Relaxed surfaces of Ru2ZnAs2 (P-4c2)

Miller indices refer to the conventional cell with roughly a = 5.8 Å, c = 9.3 Å. A slab's termination, or an adsorbate's site, needn't be the most stable one. Unless it was free, the lattice is the bulk crystal's, which may come from another functional.

A (001) slab (32 As, 32 Ru and 16 Zn atoms), relaxed in r2SCAN:
80
Lattice="8.0549 0 0 0 8.0549 0 0 0 33.2576" pbc="T T F"
Zn 1.939 3.755 7.6
Zn 6.116 4.3 7.6
As 3.743 2.031 7.981
As 4.312 6.024 7.981
As 0.382 1.945 8.146
As 7.673 6.11 8.146
Ru 6.105 2.046 8.69
Ru 1.95 6.008 8.69
Ru 4.027 0 9.139
Ru 0 0 9.473
Ru 4.027 4.027 9.484
Ru 2.055 1.966 10.064
Ru 6 6.089 10.064
As 6.275 3.68 10.332
As 1.78 4.375 10.332
As 5.936 0.464 10.509
As 2.119 7.591 10.509
Zn 0.138 1.423 11.84
Zn 3.958 2.643 11.797
Zn 4.097 5.412 11.797
Zn 7.917 6.632 11.84
Ru 0 4.027 11.91
Ru 4.027 0 11.97
Ru 6.054 2.014 13.282
Ru 2.001 6.041 13.282
As 2.265 0.452 13.501
As 1.774 3.589 13.465
As 6.281 4.466 13.465
As 5.79 7.603 13.501
Ru 0 0 14.22
Ru 4.027 4.027 14.217
As 4.579 1.856 15.191
As 7.515 2.178 15.189
As 0.54 5.877 15.189
As 3.476 6.198 15.191
Ru 2.01 2.025 15.315
Ru 6.045 6.03 15.315
Zn 1.33 0.004 16.626
Ru 4.027 0 16.624
Ru 0 4.027 16.634
Zn 2.698 4.031 16.631
Zn 5.357 4.023 16.631
Zn 6.725 8.051 16.626
Ru 6.038 2.003 17.942
Ru 2.017 6.052 17.942
As 3.488 1.849 18.068
As 0.551 2.171 18.067
As 7.504 5.884 18.067
As 4.567 6.206 18.068
Ru 0 0 19.04
Ru 4.027 4.027 19.038
As 5.801 0.438 19.793
As 6.293 3.576 19.757
As 1.762 4.479 19.757
As 2.253 7.616 19.793
Ru 2.026 2.013 19.975
Ru 6.029 6.042 19.975
Ru 4.027 0 21.347
Ru 0 4.027 21.287
Zn 4.166 2.605 21.418
Zn 3.889 5.45 21.418
Zn 7.985 1.385 21.461
Zn 0.07 6.67 21.461
As 1.908 3.563 22.748
As 6.147 4.492 22.748
As 2.247 0.348 22.926
As 5.808 7.707 22.926
Ru 6.082 2.062 23.194
Ru 1.973 5.993 23.194
Ru 0 0 23.773
Ru 4.027 4.027 23.785
Ru 0 4.027 24.119
Ru 2.078 1.981 24.567
Ru 5.977 6.074 24.567
As 4.41 2.082 25.112
As 3.645 5.973 25.112
As 7.77 1.996 25.276
As 0.285 6.059 25.276
Zn 5.966 0.273 25.658
Zn 2.089 7.782 25.658

A (001) slab (16 As, 16 Ru and 8 Zn atoms), relaxed in r2SCAN with the first 20 atoms held:
40
Lattice="5.6957 0 0 0 5.6957 0 0 0 31.9257" pbc="T T F"
Zn 4.747 0.949 11.919
Ru 2.848 2.848 11.919
Zn 0.949 4.747 11.919
Ru 2.848 0 13.251
As 1.181 1.933 13.383
As 4.515 3.763 13.383
Ru 0 0 14.274
As 3.763 1.181 15.166
As 1.933 4.515 15.166
Ru 0 2.848 15.297
Zn 0.949 0.949 16.629
Ru 2.848 2.848 16.629
Zn 4.747 4.747 16.629
Ru 2.848 0 17.961
As 4.515 1.933 18.092
As 1.181 3.763 18.092
Ru 0 0 18.984
As 1.933 1.181 19.875
As 3.763 4.515 19.875
Ru 0 2.848 20.006
Ru 2.848 2.848 7.179
Zn 1.023 1.157 7.316
Zn 4.674 4.539 7.316
As 4.408 1.886 8.557
As 1.288 3.81 8.557
Ru 2.848 0 8.653
Ru 0 0 9.528
As 1.912 1.216 10.448
Ru 0.001 2.848 10.445
As 3.785 4.479 10.448
Zn 1.353 4.718 21.097
Ru 2.994 2.76 21.411
Zn 5.037 0.754 21.597
As 5.216 3.3 22.46
As 2.575 0.841 22.811
Ru 0.975 4.944 23.633
Ru 3.874 4.844 23.754
Ru 0.924 2.092 23.91
As 5.279 0.519 25.099
As 2.339 3.591 25.059

A (102) slab (48 As, 48 Ru and 24 Zn atoms), relaxed in r2SCAN with the first 52 atoms held:
120
Lattice="11.3914 0 0 0 14.781 0 0 0 25.3083" pbc="T T F"
As 4.515 0.691 10.568
As 10.211 0.691 10.568
As 1.181 8.082 10.568
As 6.876 8.082 10.568
As 1.933 4.955 10.839
As 7.628 4.955 10.839
As 3.763 12.346 10.839
As 9.459 12.346 10.839
Zn 0.949 2.381 11.069
Zn 6.645 2.381 11.069
Zn 4.747 9.772 11.069
Zn 10.442 9.772 11.069
As 4.515 6.671 11.734
As 10.211 6.671 11.734
As 1.181 14.061 11.734
As 6.876 14.061 11.734
Ru 2.848 0.918 12.279
Ru 8.544 0.918 12.279
As 3.763 3.135 12.344
As 9.459 3.135 12.344
Ru 0 4.613 12.279
Ru 5.696 4.613 12.279
Ru 2.848 8.309 12.279
Ru 8.544 8.309 12.279
As 1.933 10.526 12.344
As 7.628 10.526 12.344
Ru 0 12.004 12.279
Ru 5.696 12.004 12.279
Ru 2.848 5.265 13.067
Ru 8.544 5.265 13.067
Ru 2.848 12.656 13.067
Ru 8.544 12.656 13.067
Ru 0 1.767 13.305
Ru 5.696 1.767 13.305
Ru 0 9.157 13.305
Ru 5.696 9.157 13.305
Zn 0.949 6.845 13.489
Zn 6.645 6.845 13.489
Zn 4.747 14.236 13.489
Zn 10.442 14.236 13.489
As 1.181 3.692 14.197
As 6.876 3.692 14.197
As 4.515 11.083 14.197
As 10.211 11.083 14.197
As 1.933 0.565 14.469
As 7.628 0.565 14.469
As 3.763 7.956 14.469
As 9.459 7.956 14.469
Zn 4.747 5.382 14.698
Zn 10.442 5.382 14.698
Zn 0.949 12.773 14.698
Zn 6.645 12.773 14.698
As 4.015 3.204 7.591
As 1.68 10.594 7.591
As 7.269 3.416 7.792
As 9.818 10.806 7.792
Zn 1.502 7.223 7.917
Zn 7.194 7.232 7.899
Zn 4.194 14.614 7.917
Zn 9.893 14.623 7.899
As 0.761 3.836 8.122
As 4.935 11.226 8.122
Ru 2.792 5.056 8.643
As 3.918 7.355 8.616
Ru 2.903 12.446 8.643
As 1.777 14.746 8.616
Ru 5.697 1.745 8.665
Ru 8.547 5.149 8.718
As 9.59 7.387 8.723
Ru 11.39 9.136 8.665
Ru 8.541 12.539 8.718
As 7.497 14.777 8.723
Ru 0.062 1.641 8.765
Ru 5.634 9.031 8.765
Ru 2.869 2.024 9.325
Ru 2.826 9.415 9.325
Ru 8.479 2.085 9.41
Ru 8.608 9.476 9.41
Ru 0.018 6.096 9.66
Ru 5.697 6.191 9.747
Ru 5.677 13.487 9.66
Ru -0.001 13.581 9.747
Zn 10.341 3.77 9.914
Zn 6.747 11.161 9.914
Zn 4.726 3.858 9.958
Zn 0.969 11.249 9.958
As 10.253 2.299 15.4
As 6.834 9.689 15.4
As 4.586 2.364 15.734
As 1.11 9.755 15.734
Ru 0.031 0.148 15.948
Ru 5.665 7.538 15.948
Ru 5.747 0.137 15.951
Ru 2.708 3.937 15.962
Ru 8.476 3.906 15.997
Ru 11.34 7.528 15.951
Ru 2.987 11.327 15.962
Ru 8.611 11.296 15.997
As 1.768 6.018 16.342
As 7.524 6.042 16.291
As 3.928 13.408 16.342
As 9.563 13.433 16.291
Ru 2.897 0.754 16.571
Ru 2.798 8.145 16.571
Ru 8.617 0.852 16.653
Ru 5.615 4.541 16.701
Ru 8.47 8.243 16.653
Ru 0.081 11.932 16.701
Ru 11.202 4.49 16.829
Ru 5.886 11.88 16.829
Zn 1.067 2.34 17.157
Zn 6.724 2.353 17.178
Zn 4.629 9.73 17.157
Zn 10.363 9.744 17.178
As 4.31 6.341 17.616
As 1.386 13.732 17.616
As 10.058 6.53 17.683
As 7.029 13.921 17.683
As 9.617 2.86 17.911
As 7.47 10.25 17.911

A (112) slab (32 As, 32 Ru and 16 Zn atoms), relaxed in r2SCAN with the first 32 atoms held:
80
Lattice="8.0549 0 0 0 12.3934 0 0 0 26.6633" pbc="T T F"
Ru 6.041 1.493 11.136
Ru 2.014 7.69 11.136
As 1.826 10.108 11.254
As 4.559 7.667 11.364
Zn 1.342 5.369 11.801
Ru 4.027 5.369 11.801
Zn 6.713 5.369 11.801
Ru 0 11.565 11.801
As 4.559 3.07 12.238
As 1.826 0.63 12.348
As 7.523 2.826 12.523
Ru 2.014 3.048 12.466
Ru 6.041 9.244 12.466
Zn 4.027 10.693 12.821
As 6.229 12.332 13.156
Ru 4.027 0.961 13.332
Ru 0 7.158 13.332
As 2.201 8.181 13.507
Zn 0 9.82 13.842
As 3.496 5.294 14.14
Ru 6.041 5.072 14.197
Ru 2.014 11.269 14.197
As 5.854 7.49 14.315
As 0.532 5.05 14.425
Ru 0 2.751 14.862
Zn 2.685 2.751 14.862
Zn 5.37 2.751 14.862
Ru 4.027 8.948 14.862
As 0.532 0.452 15.299
As 5.854 10.405 15.409
Ru 6.041 0.43 15.527
Ru 2.014 6.627 15.527
Ru 8.02 0.002 7.389
As 2.098 1.046 7.464
As 5.706 0.369 7.752
Zn 7.851 2.463 7.892
As 3.638 10.084 7.878
As 0.346 10.102 8.159
Ru 6.045 10.49 8.217
Ru 1.977 4.053 8.271
As 0.153 5.536 8.645
Zn 2.336 8.081 8.612
Ru 3.993 1.762 8.713
Zn 5.342 8.081 8.74
Ru 7.861 7.844 8.788
Ru 2.058 11.543 9.088
As 5.68 3.346 9.362
As 3.351 5.669 9.456
Ru 5.877 5.743 9.537
Zn 0.088 0.805 9.833
As 2.24 2.7 10.12
Ru 8.007 3.546 10.214
Ru 4.018 9.8 10.286
As 6.14 10.98 10.486
Zn 3.916 0.085 10.654
As 7.553 7.904 11.071
As 3.525 0.216 15.592
Zn 7.943 8.034 16.009
As 2.112 9.533 16.177
Ru 3.979 4.574 16.449
Ru 8.045 10.713 16.378
As 6.268 5.419 16.543
Zn 4.116 7.315 16.83
Ru 1.85 2.377 17.126
As 7.378 2.451 17.208
As 1.652 4.773 17.302
Ru 6.085 8.97 17.576
Zn 1.315 0.039 17.923
Ru 3.834 0.275 17.876
As 4.18 2.584 18.018
Ru 8.021 6.358 17.95
Zn 6.364 0.039 18.051
Ru 6.005 4.066 18.393
Ru 2.018 10.023 18.446
As 4.374 10.411 18.504
Zn 3.824 5.657 18.772
As 7.666 10.429 18.785
As 1.679 7.75 18.911
As 6.126 7.073 19.199
Ru 3.993 8.117 19.275

A (113) slab (40 As, 40 Ru and 20 Zn atoms), relaxed in r2SCAN with the first 32 atoms held:
100
Lattice="8.0549 0 0 4.0275 15.3199 0 0 0 26.613" pbc="T T F"
As 7.523 13.851 11.124
Ru 10.069 14.08 11.112
As 6.229 10.895 11.167
As 5.854 5.92 11.335
Zn 8.055 8.297 11.337
Ru 4.027 11.863 11.543
Ru 10.069 9.646 11.975
Ru 4.027 7.238 12.162
Ru 2.014 4.831 12.35
Ru 4.027 2.614 12.781
Zn 8.055 6.18 12.987
As 5.854 8.557 12.989
Ru 2.014 0.397 13.213
As 7.523 0.626 13.201
As 6.229 3.582 13.157
As 4.559 0.33 13.432
As 8.587 10.97 13.369
Zn 5.37 13.31 13.4
Ru 8.055 13.31 13.4
Zn 10.74 13.31 13.4
As 2.201 7.719 13.643
As 3.496 10.675 13.6
Ru 6.041 10.903 13.588
As 1.826 2.743 13.811
Zn 4.027 5.121 13.813
Ru 8.055 8.686 14.019
Ru 6.041 6.469 14.451
Ru 8.055 4.062 14.638
Ru 6.041 1.655 14.826
Ru 4.027 14.758 15.257
Zn 4.027 3.004 15.464
As 1.826 5.381 15.465
As 1.828 0.157 7.839
Zn 4.904 11.2 7.811
As 6.546 9.246 7.867
As 4.13 1.945 7.956
Ru 4.108 8.831 7.951
Ru 4.395 13.65 8.035
As 7.652 6.706 8.051
Zn 8.036 12.442 8.118
Zn 1.322 4.559 8.342
Ru 10.485 11.546 8.285
Zn 6.38 4.602 8.397
As 4.44 6.546 8.402
Ru 2.038 6.937 8.43
As 9.847 9.272 8.367
Ru 3.883 4.229 8.467
As 10.107 13.944 8.586
As 7.415 2.064 8.774
Ru 1.876 2.254 8.992
Ru 7.962 15.102 8.997
Ru 7.993 10.333 9.591
Ru 6.047 12.735 9.614
Ru 6.036 7.867 9.835
Ru 8.079 5.845 10.332
Zn 4.036 9.408 10.421
As 4.328 14.182 10.469
As 9.828 11.696 10.56
Zn 5.355 1.193 10.72
Ru 6.117 3.578 10.729
As 3.481 3.714 10.694
As 2.18 6.869 10.739
As 8.655 3.512 10.893
Zn 2.67 1.027 10.951
Ru 8.015 1.173 10.951
As 2.232 0.291 15.648
As 7.466 12.698 15.636
Ru 9.951 12.615 15.727
Zn 6.698 10.143 15.821
As 4.624 7.824 15.934
Ru 3.932 10.161 15.854
As 6.165 4.39 16.048
Zn 9.358 10.119 16.024
As 4.327 12.471 16.044
As 7.562 7.514 16.093
Ru 2.064 7.728 16.065
Zn 8.109 2.068 16.285
As 9.885 14.994 16.411
Ru 4.033 5.488 16.462
Ru 2.052 3.572 17.23
Ru 5.969 13.653 17.222
Ru 3.895 0.944 17.289
Ru 7.946 11.495 17.746
Zn 0.251 0.045 17.9
Ru 5.81 9.203 17.864
As 3.343 9.272 18.026
As 9.959 12.757 18.212
Ru 5.992 4.378 18.361
As 8.357 4.785 18.434
Zn 5.31 6.817 18.449
Ru 7.825 7.135 18.36
Zn 2.267 6.867 18.5
As 5.628 2.079 18.636
As 5.732 11.621 18.609
As 2.144 1.66 18.741
Zn 7.83 14.062 18.741
Ru 7.981 2.441 18.833
As 3.583 4.805 18.772
Ru 10.096 15.07 18.845
As 8.067 9.405 18.876
